Relaxed point defects in Ge2SnPbRb4 (I-4)

Each is one defect in a periodic cell, named by the atoms that it adds and removes. Nearby atoms may have rearranged, and its site needn't be the most stable one. Unless it was free, the lattice is the bulk crystal's, which may come from another functional.

Rb in place of one Pb atom (Ge16Pb7Rb33Sn8, charge +3), relaxed in r2SCAN+rVV10:
64
Lattice="-11.3693 0 0 0 -11.3693 0 0 0 18.5915" pbc="T T T"
Rb -4.209 -10.167 0.001
Rb -1.144 -4.157 0.199
Rb -10.03 -7.186 0.253
Ge -0.659 -10.25 0.915
Ge -10.649 -1.044 0.922
Sn -6.158 -6.959 0.986
Sn -4.882 -4.356 0.971
Rb -2.565 -7.277 2.235
Rb -8.639 -4.033 2.252
Rb -8.648 -9.761 2.378
Rb -2.616 -1.593 2.406
Pb -6.313 -1.336 3.466
Pb -4.944 -9.949 3.557
Ge -10.657 -6.8 3.726
Ge -0.664 -4.596 3.726
Rb -10.156 -1.469 4.546
Rb -1.174 -9.866 4.573
Rb -7.151 -6.876 4.736
Rb -4.166 -4.51 4.696
Ge -10.175 -4.968 5.434
Ge -0.993 -6.332 5.61
Pb -7.046 -10.673 5.7
Pb -4.291 -0.685 5.734
Rb -7.243 -2.978 6.83
Rb -4.059 -8.316 6.88
Rb -9.777 -8.405 7.02
Rb -1.611 -3.032 6.998
Sn -1.298 -10.771 8.33
Sn -10.068 -0.763 8.277
Ge -6.848 -6.418 8.392
Ge -4.732 -4.97 8.456
Rb -9.891 -4.569 8.771
Rb -1.591 -6.985 9.227
Rb -6.859 -9.88 9.281
Rb -4.431 -1.497 9.333
Ge -5.085 -6.809 10.219
Ge -6.565 -4.67 10.273
Sn -10.633 -10.16 10.401
Sn -0.677 -1.38 10.439
Rb -8.021 -1.453 11.278
Rb -3.086 -9.832 11.498
Rb -3.276 -4.039 11.65
Rb -8.325 -7.525 11.691
Rb -10.464 -3.846 12.479
Ge -6.412 -10.303 13.041
Pb -0.86 -7.122 13.049
Ge -4.988 -1.099 13.076
Rb -4.586 -7.336 13.737
Rb -6.533 -4.223 13.968
Rb -9.901 -10.24 14.071
Rb -1.646 -0.988 14.153
Ge -6.909 -0.775 14.759
Ge -4.74 -10.72 14.933
Pb -1.696 -4.988 15.133
Pb -10.363 -6.478 15.242
Rb -1.811 -8.871 16.35
Rb -7.323 -8.696 16.368
Rb -9.743 -2.651 16.424
Rb -4.088 -2.471 16.48
Sn -4.317 -6.289 17.286
Sn -6.927 -4.936 17.528
Ge -10.275 -10.637 17.658
Ge -1.066 -0.675 17.703
Rb -7.146 -1.144 18.449

Rb in place of one Pb atom (Ge16Pb7Rb33Sn8, charge -1), relaxed in r2SCAN+rVV10:
64
Lattice="-11.3693 0 0 0 -11.3693 0 0 0 18.5915" pbc="T T T"
Rb -10.122 -7.188 0.082
Rb -1.22 -4.241 0.081
Ge -0.669 -10.271 0.972
Ge -10.701 -1.129 0.972
Sn -6.411 -6.956 1.116
Sn -4.915 -4.415 1.084
Rb -2.665 -7.313 2.244
Rb -8.711 -4.108 2.245
Rb -8.693 -9.743 2.342
Rb -2.68 -1.643 2.349
Pb -4.978 -10.012 3.518
Pb -6.394 -1.371 3.53
Ge -10.721 -6.831 3.744
Ge -0.725 -4.633 3.737
Rb -10.18 -1.525 4.535
Rb -1.199 -9.907 4.561
Rb -7.22 -6.888 4.74
Rb -4.218 -4.519 4.726
Ge -10.273 -5.018 5.489
Ge -1.1 -6.383 5.593
Pb -7.057 -10.642 5.731
Pb -4.326 -0.719 5.752
Rb -4.086 -8.341 6.897
Rb -7.288 -2.983 6.89
Rb -1.632 -3.052 7.021
Rb -9.807 -8.383 7.075
Sn -10.067 -0.762 8.242
Sn -1.283 -10.723 8.304
Ge -6.858 -6.372 8.369
Ge -4.688 -4.974 8.411
Rb -9.938 -4.593 8.887
Rb -1.609 -6.984 9.207
Rb -6.905 -9.83 9.373
Rb -4.411 -1.513 9.417
Ge -5.095 -6.763 10.205
Ge -6.519 -4.598 10.207
Sn -0.696 -1.399 10.347
Sn -10.669 -10.156 10.422
Rb -8.083 -1.416 11.376
Rb -3.058 -9.791 11.546
Rb -8.354 -7.411 11.728
Rb -3.118 -4.112 11.706
Rb -10.461 -3.854 12.425
Pb -0.677 -7.071 12.747
Ge -6.385 -10.252 13.067
Ge -4.993 -1.091 13.064
Rb -4.336 -7.261 13.903
Rb -6.637 -4.297 13.975
Rb -9.921 -10.081 14.146
Rb -1.57 -0.917 14.135
Ge -6.902 -0.748 14.764
Ge -4.704 -10.736 14.93
Pb -9.942 -6.339 15.006
Pb -1.388 -4.916 15.015
Rb -1.498 -8.551 16.236
Rb -9.783 -2.722 16.341
Rb -7.305 -8.629 16.351
Rb -4.007 -2.688 16.354
Sn -4.332 -6.373 17.529
Sn -6.934 -4.962 17.587
Ge -10.275 -10.717 17.747
Ge -1.112 -0.678 17.76
Rb -7.136 -1.206 18.438
Rb -4.161 -10.081 18.451

Rb in place of one Pb atom (Ge16Pb7Rb33Sn8, charge +2, atomic moments summing to 0.4 μB), loosely relaxed in r2SCAN+rVV10:
64
Lattice="-11.3693 0 0 0 -11.3693 0 0 0 18.5915" pbc="T T T"
Rb -10.075 -7.19 0.219
Rb -1.155 -4.181 0.158
Ge -0.667 -10.253 0.918
Ge -10.657 -1.069 0.919
Sn -6.246 -6.974 1.02
Sn -4.9 -4.384 1.028
Rb -2.597 -7.282 2.25
Rb -8.656 -4.047 2.243
Rb -8.658 -9.762 2.368
Rb -2.625 -1.598 2.378
Pb -4.947 -9.967 3.548
Pb -6.324 -1.347 3.486
Ge -10.664 -6.81 3.736
Ge -0.674 -4.607 3.73
Rb -10.158 -1.479 4.534
Rb -1.173 -9.876 4.569
Rb -7.155 -6.873 4.729
Rb -4.164 -4.508 4.713
Ge -10.186 -4.973 5.44
Ge -1.004 -6.344 5.612
Pb -7.044 -10.666 5.706
Pb -4.292 -0.695 5.74
Rb -7.253 -2.983 6.847
Rb -4.078 -8.334 6.89
Rb -9.778 -8.411 7.031
Rb -1.613 -3.039 6.998
Sn -1.304 -10.769 8.328
Sn -10.077 -0.781 8.278
Ge -6.869 -6.425 8.402
Ge -4.74 -4.991 8.452
Rb -9.915 -4.595 8.781
Rb -1.608 -7 9.215
Rb -6.879 -9.884 9.311
Rb -4.438 -1.511 9.352
Ge -5.103 -6.814 10.227
Ge -6.571 -4.664 10.266
Sn -10.648 -10.173 10.405
Sn -0.695 -1.392 10.422
Rb -8.044 -1.442 11.315
Rb -3.084 -9.826 11.528
Rb -3.257 -4.069 11.649
Rb -8.357 -7.501 11.715
Rb -10.391 -3.875 12.368
Pb -0.822 -7.066 12.922
Ge -6.407 -10.285 13.053
Ge -5.003 -1.098 13.076
Rb -4.525 -7.318 13.802
Rb -6.596 -4.251 13.99
Rb -9.921 -10.161 14.093
Rb -1.644 -1.017 14.155
Ge -6.923 -0.77 14.76
Ge -4.75 -10.73 14.949
Pb -1.542 -4.958 15.034
Pb -10.21 -6.3 15.189
Rb -1.67 -8.775 16.301
Rb -7.342 -8.673 16.363
Rb -9.724 -2.628 16.395
Rb -4.086 -2.54 16.469
Sn -4.332 -6.322 17.396
Sn -6.944 -4.941 17.568
Ge -10.264 -10.651 17.694
Ge -1.075 -0.674 17.708
Rb -4.175 -10.122 18.543
Rb -7.125 -1.141 18.457

Rb in place of one Sn atom (Ge16Pb8Rb33Sn7, charge +1, atomic moments summing to 0.8 μB), relaxed in r2SCAN+rVV10:
64
Lattice="-11.3693 0 0 0 -11.3693 0 0 0 18.5915" pbc="T T T"
Rb -1.232 -4.195 0.109
Rb -10.141 -7.161 0.159
Ge -0.723 -10.298 0.92
Ge -10.724 -1.13 0.916
Sn -4.963 -4.371 1.045
Sn -6.372 -6.951 1.088
Rb -2.644 -7.289 2.252
Rb -8.697 -4.074 2.269
Rb -8.684 -9.735 2.38
Rb -2.669 -1.606 2.359
Pb -4.955 -9.991 3.521
Pb -6.361 -1.352 3.513
Ge -10.669 -6.782 3.736
Ge -0.668 -4.581 3.701
Rb -10.159 -1.487 4.522
Rb -1.181 -9.885 4.564
Rb -4.175 -4.462 4.686
Rb -7.141 -6.819 4.763
Ge -1.102 -6.346 5.517
Ge -10.275 -4.983 5.527
Pb -7.056 -10.633 5.692
Pb -4.306 -0.668 5.779
Rb -4.039 -8.327 6.833
Rb -9.778 -8.336 6.905
Rb -7.338 -2.977 6.887
Rb -1.605 -2.995 6.952
Sn -1.326 -10.606 8.301
Ge -4.723 -5.069 8.275
Sn -10.134 -0.69 8.258
Ge -6.914 -6.445 8.482
Rb -1.605 -6.718 9.068
Rb -9.925 -4.438 9.11
Rb -6.631 -9.954 9.266
Rb -4.398 -1.601 9.383
Ge -4.998 -6.778 10.17
Ge -6.38 -4.579 10.166
Sn -0.727 -1.301 10.328
Rb -10.305 -9.576 10.887
Rb -3.205 -9.76 11.536
Rb -8.317 -1.794 11.502
Rb -3.051 -4.109 11.642
Rb -8.049 -7.062 11.909
Pb -0.72 -7.138 12.799
Pb -10.675 -4.393 12.795
Ge -6.583 -10.305 13.002
Ge -5.1 -1.076 13.005
Rb -4.477 -7.19 13.883
Rb -6.835 -4.161 13.941
Rb -1.633 -1.264 13.98
Rb -9.951 -10.338 14.451
Ge -4.736 -10.639 14.788
Ge -6.864 -0.714 14.844
Pb -10.031 -6.447 15.049
Pb -1.4 -5.053 14.976
Rb -9.79 -2.729 16.231
Rb -1.646 -8.703 16.264
Rb -7.276 -8.668 16.401
Rb -4.098 -2.615 16.372
Sn -4.398 -6.391 17.544
Sn -6.982 -4.962 17.563
Ge -1.052 -0.651 17.615
Ge -10.225 -10.667 17.808
Rb -4.216 -10.153 18.479
Rb -7.204 -1.224 18.485

Rb in place of one Sn atom (Ge16Pb8Rb33Sn7, charge +3), loosely relaxed in r2SCAN+rVV10:
64
Lattice="-11.3693 0 0 0 -11.3693 0 0 0 18.5915" pbc="T T T"
Rb -10.111 -7.144 0.137
Rb -1.19 -4.185 0.086
Ge -0.666 -10.286 0.931
Ge -10.646 -1.108 0.937
Sn -4.932 -4.338 1.032
Sn -6.312 -6.937 1.137
Rb -2.59 -7.258 2.205
Rb -8.659 -4.078 2.249
Rb -8.637 -9.693 2.382
Rb -2.553 -1.623 2.381
Pb -4.885 -9.953 3.628
Pb -6.135 -1.327 3.581
Ge -10.644 -6.743 3.723
Ge -0.654 -4.57 3.707
Rb -10.09 -1.506 4.442
Rb -1.126 -9.845 4.46
Rb -4.201 -4.536 4.606
Rb -7.162 -6.792 4.782
Ge -1.075 -6.362 5.511
Ge -10.282 -4.955 5.557
Pb -7.009 -10.615 5.747
Pb -4.276 -0.653 6.053
Rb -9.788 -8.328 6.842
Rb -4.08 -8.172 6.795
Rb -1.803 -3.217 6.907
Rb -7.37 -2.999 6.89
Sn -1.622 -10.665 8.106
Sn -10.458 -0.793 8.05
Ge -4.777 -5.036 8.283
Ge -6.942 -6.458 8.487
Rb -1.663 -6.706 9.058
Rb -9.944 -4.515 9.134
Rb -6.542 -9.896 9.302
Rb -4.578 -1.649 9.545
Sn -0.906 -1.352 10.123
Ge -5.017 -6.758 10.17
Ge -6.445 -4.6 10.181
Rb -10.429 -9.522 10.749
Rb -8.334 -1.806 11.526
Rb -3.278 -9.728 11.564
Rb -3.077 -4.133 11.703
Rb -8.045 -7.12 11.947
Pb -0.722 -7.113 12.763
Pb -10.645 -4.388 12.794
Ge -6.579 -10.34 12.986
Ge -5.09 -1.108 13.035
Rb -4.484 -7.182 13.931
Rb -6.818 -4.176 13.971
Rb -1.605 -1.246 13.974
Rb -9.9 -10.278 14.477
Ge -4.737 -10.639 14.788
Ge -6.854 -0.721 14.86
Pb -10.019 -6.424 15.037
Pb -1.394 -5.066 14.976
Rb -9.746 -2.714 16.24
Rb -1.627 -8.712 16.264
Rb -7.238 -8.671 16.441
Rb -4.068 -2.602 16.381
Sn -4.36 -6.378 17.562
Sn -6.958 -4.991 17.577
Ge -0.978 -0.649 17.632
Ge -10.168 -10.646 17.816
Rb -4.167 -10.162 18.518
Rb -7.144 -1.222 18.485

Rb in place of one Sn atom (Ge16Pb8Rb33Sn7, charge -1), relaxed in r2SCAN+rVV10:
64
Lattice="-11.3693 0 0 0 -11.3693 0 0 0 18.5915" pbc="T T T"
Rb -10.151 -7.196 0.15
Rb -1.242 -4.218 0.108
Ge -0.74 -10.306 0.898
Ge -10.748 -1.138 0.911
Sn -6.408 -6.963 1.072
Sn -4.974 -4.391 1.056
Rb -2.67 -7.3 2.271
Rb -8.703 -4.064 2.29
Rb -8.694 -9.781 2.376
Rb -2.69 -1.622 2.371
Pb -4.921 -10.011 3.512
Pb -6.414 -1.334 3.48
Ge -10.689 -6.814 3.696
Ge -0.662 -4.586 3.676
Rb -1.173 -9.909 4.585
Rb -10.161 -1.498 4.598
Rb -4.154 -4.414 4.746
Rb -7.134 -6.843 4.795
Ge -1.111 -6.35 5.485
Ge -10.27 -5.024 5.497
Pb -7.011 -10.638 5.698
Pb -4.235 -0.642 5.787
Rb -9.803 -8.403 6.927
Rb -3.975 -8.369 6.912
Rb -7.33 -2.922 6.917
Rb -1.501 -2.894 7.022
Sn -1.321 -10.631 8.267
Ge -4.733 -5.072 8.286
Sn -10.038 -0.678 8.275
Ge -6.925 -6.448 8.504
Rb -1.572 -6.633 9.083
Rb -9.934 -4.367 9.08
Rb -6.643 -9.994 9.283
Rb -4.312 -1.584 9.369
Ge -4.999 -6.771 10.186
Ge -6.388 -4.567 10.172
Sn -0.675 -1.307 10.43
Rb -10.393 -9.532 10.788
Rb -3.139 -9.795 11.493
Rb -8.351 -1.716 11.485
Rb -3.054 -4.092 11.648
Rb -8.085 -7.078 11.879
Pb -0.724 -7.158 12.841
Pb -10.71 -4.375 12.77
Ge -6.545 -10.27 13.047
Ge -5.098 -1.055 13.026
Rb -4.463 -7.197 13.85
Rb -6.874 -4.128 13.89
Rb -1.627 -1.254 13.976
Rb -9.961 -10.333 14.352
Ge -4.698 -10.646 14.821
Ge -6.862 -0.689 14.868
Pb -1.392 -5.038 14.986
Pb -10.026 -6.44 15.057
Rb -1.654 -8.724 16.244
Rb -9.82 -2.718 16.189
Rb -7.3 -8.679 16.376
Rb -4.099 -2.629 16.356
Sn -4.414 -6.41 17.542
Sn -6.986 -4.955 17.551
Ge -1.106 -0.68 17.626
Ge -10.267 -10.705 17.759
Rb -4.242 -10.162 18.484
Rb -7.24 -1.25 18.471

Rb in place of one Sn atom (Ge16Pb8Rb33Sn7, charge -3), relaxed in r2SCAN+rVV10:
64
Lattice="-11.3693 0 0 0 -11.3693 0 0 0 18.5915" pbc="T T T"
Rb -10.133 -7.193 0.123
Rb -1.247 -4.2 0.108
Ge -0.739 -10.302 0.914
Ge -10.748 -1.139 0.914
Sn -6.432 -7.024 1.033
Sn -4.99 -4.385 1.062
Rb -2.693 -7.302 2.262
Rb -8.689 -4.059 2.275
Rb -8.691 -9.787 2.369
Rb -2.698 -1.624 2.393
Pb -6.41 -1.336 3.471
Pb -4.894 -9.985 3.579
Ge -10.69 -6.819 3.675
Ge -0.661 -4.59 3.679
Rb -1.168 -9.91 4.565
Rb -10.171 -1.519 4.606
Rb -7.157 -6.879 4.748
Rb -4.187 -4.453 4.742
Ge -1.096 -6.364 5.478
Ge -10.249 -5.037 5.48
Pb -7.004 -10.67 5.715
Pb -4.18 -0.656 5.822
Rb -3.976 -8.365 6.935
Rb -7.3 -2.932 6.898
Rb -9.822 -8.438 6.969
Rb -1.514 -2.958 7.028
Sn -1.37 -10.706 8.207
Ge -4.631 -5.018 8.324
Sn -10.04 -0.707 8.3
Ge -6.852 -6.395 8.414
Rb -1.542 -6.629 9.09
Rb -9.899 -4.4 9.084
Rb -6.753 -9.895 9.295
Rb -4.346 -1.545 9.401
Ge -6.371 -4.554 10.14
Ge -5 -6.763 10.165
Sn -0.719 -1.373 10.403
Rb -10.557 -9.587 10.816
Rb -3.162 -9.817 11.476
Rb -8.334 -1.688 11.499
Rb -3.046 -4.094 11.684
Rb -8.146 -7.064 11.807
Pb -0.722 -7.149 12.842
Pb -10.654 -4.246 12.837
Ge -6.506 -10.266 13.025
Ge -5.083 -1.073 13.049
Rb -4.438 -7.236 13.834
Rb -6.91 -4.134 13.889
Rb -1.598 -1.238 14.039
Rb -9.949 -10.311 14.337
Ge -4.663 -10.637 14.813
Ge -6.866 -0.67 14.851
Pb -9.982 -6.409 15.027
Pb -1.378 -5.014 14.971
Rb -1.647 -8.701 16.238
Rb -9.804 -2.703 16.231
Rb -7.28 -8.663 16.345
Rb -4.116 -2.645 16.36
Sn -4.408 -6.396 17.553
Sn -7.008 -4.96 17.563
Ge -1.152 -0.698 17.676
Ge -10.291 -10.708 17.752
Rb -7.23 -1.211 18.449
Rb -4.243 -10.162 18.515

Rb in place of one Sn atom (Ge16Pb8Rb33Sn7, charge +2, atomic moments summing to 0.4 μB), loosely relaxed in r2SCAN+rVV10:
64
Lattice="-11.3693 0 0 0 -11.3693 0 0 0 18.5915" pbc="T T T"
Rb -10.144 -7.155 0.149
Rb -1.229 -4.195 0.098
Ge -0.711 -10.295 0.929
Ge -10.701 -1.124 0.933
Sn -4.967 -4.366 1.05
Sn -6.362 -6.955 1.095
Rb -2.636 -7.271 2.235
Rb -8.694 -4.08 2.258
Rb -8.677 -9.714 2.391
Rb -2.637 -1.615 2.355
Pb -6.273 -1.344 3.543
Pb -4.93 -9.984 3.558
Ge -10.663 -6.763 3.737
Ge -0.674 -4.577 3.711
Rb -1.153 -9.858 4.506
Rb -10.149 -1.498 4.481
Rb -7.137 -6.802 4.749
Rb -4.171 -4.481 4.668
Ge -1.091 -6.354 5.525
Ge -10.277 -4.967 5.537
Pb -7.033 -10.635 5.722
Pb -4.279 -0.672 5.875
Rb -4.055 -8.269 6.812
Rb -9.746 -8.296 6.881
Rb -7.346 -2.994 6.886
Rb -1.654 -3.089 6.951
Sn -10.225 -0.646 8.143
Sn -1.379 -10.65 8.237
Ge -4.724 -5.056 8.271
Ge -6.91 -6.44 8.471
Rb -1.621 -6.739 9.065
Rb -9.918 -4.444 9.118
Rb -6.606 -9.926 9.279
Rb -4.469 -1.62 9.433
Ge -4.997 -6.772 10.163
Ge -6.383 -4.58 10.163
Sn -0.806 -1.302 10.27
Rb -10.264 -9.6 10.949
Rb -8.32 -1.813 11.494
Rb -3.243 -9.751 11.557
Rb -3.066 -4.121 11.661
Rb -8.033 -7.05 11.917
Pb -0.717 -7.145 12.774
Pb -10.677 -4.393 12.787
Ge -6.604 -10.319 12.987
Ge -5.111 -1.089 13
Rb -4.485 -7.19 13.896
Rb -6.83 -4.169 13.957
Rb -1.64 -1.261 13.994
Rb -9.947 -10.328 14.495
Ge -4.755 -10.643 14.775
Ge -6.875 -0.723 14.837
Pb -10.03 -6.442 15.033
Pb -1.408 -5.07 14.961
Rb -9.787 -2.734 16.236
Rb -1.645 -8.704 16.269
Rb -7.273 -8.664 16.409
Rb -4.1 -2.616 16.376
Sn -4.393 -6.383 17.55
Sn -6.984 -4.971 17.57
Ge -1.025 -0.653 17.625
Ge -10.207 -10.658 17.825
Rb -4.205 -10.152 18.483
Rb -7.188 -1.221 18.483

Rb in place of one Sn atom (Ge16Pb8Rb33Sn7, charge -2, atomic moments summing to 0.5 μB), relaxed in r2SCAN+rVV10:
64
Lattice="-11.3693 0 0 0 -11.3693 0 0 0 18.5915" pbc="T T T"
Rb -10.15 -7.198 0.14
Rb -1.245 -4.205 0.128
Ge -0.736 -10.296 0.908
Ge -10.744 -1.129 0.917
Sn -6.414 -6.966 1.065
Sn -4.974 -4.389 1.069
Rb -2.684 -7.311 2.275
Rb -8.704 -4.053 2.293
Rb -8.69 -9.788 2.383
Rb -2.679 -1.628 2.395
Pb -4.898 -10.029 3.547
Pb -6.418 -1.333 3.468
Ge -10.695 -6.824 3.658
Ge -0.67 -4.597 3.656
Rb -1.15 -9.91 4.584
Rb -10.175 -1.517 4.623
Rb -7.164 -6.888 4.781
Rb -4.174 -4.439 4.769
Ge -1.103 -6.369 5.461
Ge -10.269 -5.042 5.467
Pb -6.993 -10.669 5.72
Pb -4.182 -0.658 5.817
Rb -3.975 -8.358 6.939
Rb -7.305 -2.928 6.924
Rb -9.817 -8.422 6.984
Rb -1.538 -3.009 7.033
Sn -1.401 -10.77 8.196
Ge -4.575 -4.981 8.325
Sn -10.086 -0.742 8.278
Ge -6.789 -6.354 8.372
Rb -1.507 -6.666 9.092
Rb -9.878 -4.472 9.073
Rb -6.778 -9.874 9.302
Rb -4.358 -1.539 9.392
Ge -6.345 -4.533 10.122
Ge -4.97 -6.739 10.15
Sn -0.708 -1.409 10.399
Rb -10.592 -9.555 10.794
Rb -3.167 -9.8 11.469
Rb -8.349 -1.697 11.469
Rb -3.06 -4.089 11.667
Rb -8.148 -7.051 11.76
Pb -10.734 -4.32 12.797
Pb -0.744 -7.108 12.874
Ge -6.493 -10.273 13.051
Ge -5.076 -1.08 13.068
Rb -4.464 -7.199 13.821
Rb -6.895 -4.138 13.866
Rb -1.598 -1.229 14
Rb -9.912 -10.263 14.34
Ge -4.671 -10.664 14.855
Ge -6.86 -0.681 14.873
Pb -1.391 -4.995 15.046
Pb -10.018 -6.407 15.06
Rb -1.659 -8.718 16.232
Rb -9.817 -2.688 16.194
Rb -7.275 -8.651 16.361
Rb -4.096 -2.628 16.366
Sn -4.41 -6.4 17.544
Sn -6.982 -4.944 17.558
Ge -10.283 -10.704 17.749
Ge -1.125 -0.683 17.654
Rb -4.242 -10.155 18.512
Rb -7.241 -1.236 18.461

Rb in place of one Ge atom (Ge15Pb8Rb33Sn8, charge +1), relaxed in r2SCAN+rVV10:
64
Lattice="-11.3693 0 0 0 -11.3693 0 0 0 18.5915" pbc="T T T"
Rb -1.356 -4.097 0.174
Ge -10.692 -1.043 0.914
Ge -0.56 -10.12 0.989
Sn -6.629 -6.876 1.115
Sn -5.076 -4.366 1.078
Rb -8.293 -10.119 2.003
Rb -8.755 -3.884 2.219
Rb -2.912 -7.239 2.293
Rb -2.676 -1.543 2.401
Rb -10.24 -7.494 3.052
Pb -4.975 -9.988 3.609
Pb -6.353 -1.381 3.563
Ge -0.732 -4.614 3.679
Rb -10.222 -1.598 4.615
Rb -4.12 -4.358 4.748
Rb -1.35 -10.01 4.762
Rb -6.95 -6.762 4.94
Ge -1.022 -6.316 5.5
Pb -7.223 -10.584 5.65
Ge -10.27 -5.191 5.659
Pb -4.481 -0.637 5.895
Rb -4.067 -8.363 7.013
Rb -7.331 -3.021 6.959
Rb -1.627 -2.944 7.083
Rb -9.719 -8.356 7.311
Sn -10.106 -0.72 8.296
Sn -1.302 -10.628 8.36
Ge -4.588 -5.017 8.358
Ge -6.775 -6.389 8.451
Rb -1.462 -6.847 9.151
Rb -9.843 -4.435 9.222
Rb -6.857 -9.943 9.405
Rb -4.431 -1.525 9.518
Ge -4.953 -6.767 10.222
Ge -6.339 -4.582 10.207
Sn -10.656 -10.106 10.446
Sn -0.716 -1.305 10.422
Rb -3.039 -9.748 11.588
Rb -8.306 -7.338 11.597
Rb -8.329 -1.59 11.578
Rb -3.027 -4.076 11.71
Pb -0.73 -7.037 12.767
Pb -10.751 -4.262 12.76
Ge -6.346 -10.281 13.051
Ge -4.97 -1.107 13.086
Rb -6.897 -4.174 13.812
Rb -4.512 -7.156 13.862
Rb -9.852 -10.174 14.053
Rb -1.488 -1.145 14.081
Pb -9.901 -6.399 14.794
Ge -6.792 -0.691 14.847
Ge -4.598 -10.694 14.898
Pb -1.285 -5.019 15.099
Rb -1.685 -8.69 16.165
Rb -9.822 -2.653 16.194
Rb -7.264 -8.715 16.295
Rb -4.057 -2.7 16.32
Sn -7.037 -4.925 17.512
Sn -4.534 -6.439 17.62
Ge -10.262 -10.657 17.668
Ge -1.14 -0.533 17.785
Rb -10.22 -7.05 18.166
Rb -7.113 -1.277 18.332
Rb -4.177 -10.124 18.526

Rb in place of one Ge atom (Ge15Pb8Rb33Sn8, charge +3), relaxed in r2SCAN+rVV10:
64
Lattice="-11.3693 0 0 0 -11.3693 0 0 0 18.5915" pbc="T T T"
Rb -10.148 -7.091 0.124
Ge -0.693 -10.318 0.795
Sn -6.366 -6.976 1.014
Sn -4.994 -4.378 0.989
Rb -10.224 -1.931 1.486
Rb -2.723 -7.18 2.299
Rb -2.979 -1.584 2.32
Rb -8.667 -9.507 2.402
Rb -8.245 -4.452 2.708
Pb -6.639 -1.251 3.447
Pb -5.053 -9.964 3.502
Ge -0.538 -4.437 3.611
Ge -10.69 -6.754 3.733
Rb -1.309 -9.788 4.557
Rb -4.188 -4.452 4.719
Rb -7.098 -6.934 4.953
Rb -10.226 -1.422 5.139
Ge -1.156 -6.201 5.425
Ge -10.273 -4.991 5.551
Pb -7.11 -10.595 5.74
Pb -4.466 -0.75 5.663
Rb -4.069 -8.402 6.964
Rb -7.251 -3.012 6.989
Rb -9.828 -8.316 7.091
Rb -1.682 -3.036 7.114
Sn -1.205 -10.731 8.206
Ge -4.6 -5.025 8.342
Ge -6.791 -6.385 8.41
Sn -9.964 -0.715 8.499
Rb -1.495 -6.872 9.096
Rb -9.844 -4.477 9.144
Rb -6.928 -9.879 9.431
Rb -4.475 -1.478 9.418
Ge -4.967 -6.804 10.167
Ge -6.342 -4.611 10.207
Sn -10.753 -10.035 10.443
Sn -0.716 -1.308 10.415
Rb -3.041 -9.775 11.492
Rb -8.309 -7.317 11.623
Rb -3.041 -4.063 11.618
Rb -8.268 -1.645 11.59
Pb -0.671 -7.044 12.727
Pb -10.624 -4.371 12.733
Ge -6.317 -10.282 13.036
Ge -4.947 -1.088 13.064
Rb -4.51 -7.194 13.692
Rb -6.827 -4.245 13.839
Rb -9.828 -10.187 13.976
Rb -1.482 -1.156 13.98
Ge -6.784 -0.698 14.816
Ge -4.6 -10.697 14.931
Pb -1.332 -4.923 14.951
Pb -10.051 -6.455 15.07
Rb -1.819 -8.551 16.021
Rb -9.692 -2.667 15.959
Rb -4.078 -2.707 16.204
Rb -7.312 -8.683 16.282
Sn -4.579 -6.304 17.372
Ge -10.344 -10.669 17.637
Sn -7.154 -4.874 17.634
Ge -1.154 -0.597 17.631
Rb -6.855 -1.146 18.295
Rb -4.207 -9.946 18.469
Rb -1.46 -4.36 18.524

Rb in place of one Ge atom (Ge15Pb8Rb33Sn8, charge -1, atomic moments summing to 0.9 μB), relaxed in r2SCAN+rVV10:
64
Lattice="-11.3693 0 0 0 -11.3693 0 0 0 18.5915" pbc="T T T"
Rb -1.341 -4.121 0.209
Ge -10.703 -1.075 0.847
Ge -0.568 -10.17 0.911
Sn -6.578 -6.917 1.067
Sn -5.051 -4.388 1.059
Rb -8.341 -10.107 2.038
Rb -8.761 -3.933 2.24
Rb -2.853 -7.227 2.352
Rb -2.671 -1.574 2.427
Rb -10.406 -7.549 3.159
Pb -4.963 -10 3.621
Pb -6.343 -1.385 3.57
Ge -0.697 -4.555 3.689
Rb -10.216 -1.531 4.589
Rb -1.299 -10.094 4.758
Rb -4.054 -4.361 4.803
Rb -7.008 -6.769 4.886
Ge -10.309 -5.038 5.544
Pb -7.255 -10.567 5.603
Ge -1.083 -6.3 5.631
Pb -4.397 -0.674 5.871
Rb -4.022 -8.304 6.934
Rb -7.356 -3.008 6.906
Rb -1.596 -2.987 7.062
Rb -9.794 -8.322 7.184
Sn -10.117 -0.711 8.311
Sn -1.321 -10.65 8.382
Ge -6.793 -6.377 8.443
Ge -4.613 -4.991 8.407
Rb -1.509 -6.871 9.142
Rb -9.903 -4.468 9.103
Rb -6.883 -9.923 9.299
Rb -4.429 -1.527 9.462
Ge -4.995 -6.761 10.238
Ge -6.404 -4.579 10.225
Sn -10.664 -10.083 10.447
Sn -0.707 -1.311 10.447
Rb -8.335 -1.611 11.527
Rb -3.047 -9.758 11.567
Rb -8.331 -7.35 11.571
Rb -3.037 -4.076 11.68
Pb -10.735 -4.3 12.74
Pb -0.741 -7.056 12.774
Ge -6.352 -10.303 13.024
Ge -4.967 -1.125 13.071
Rb -6.915 -4.187 13.803
Rb -4.515 -7.168 13.856
Rb -9.85 -10.194 14.023
Rb -1.482 -1.167 14.078
Pb -9.921 -6.427 14.818
Ge -6.789 -0.706 14.834
Ge -4.598 -10.703 14.874
Pb -1.293 -5.015 15.088
Rb -1.666 -8.697 16.183
Rb -9.82 -2.701 16.212
Rb -7.258 -8.732 16.297
Rb -4.049 -2.708 16.33
Sn -7.002 -4.953 17.487
Ge -10.276 -10.695 17.593
Sn -4.47 -6.441 17.59
Ge -1.159 -0.591 17.721
Rb -10.165 -7.103 18.235
Rb -7.126 -1.304 18.362
Rb -4.173 -10.133 18.557
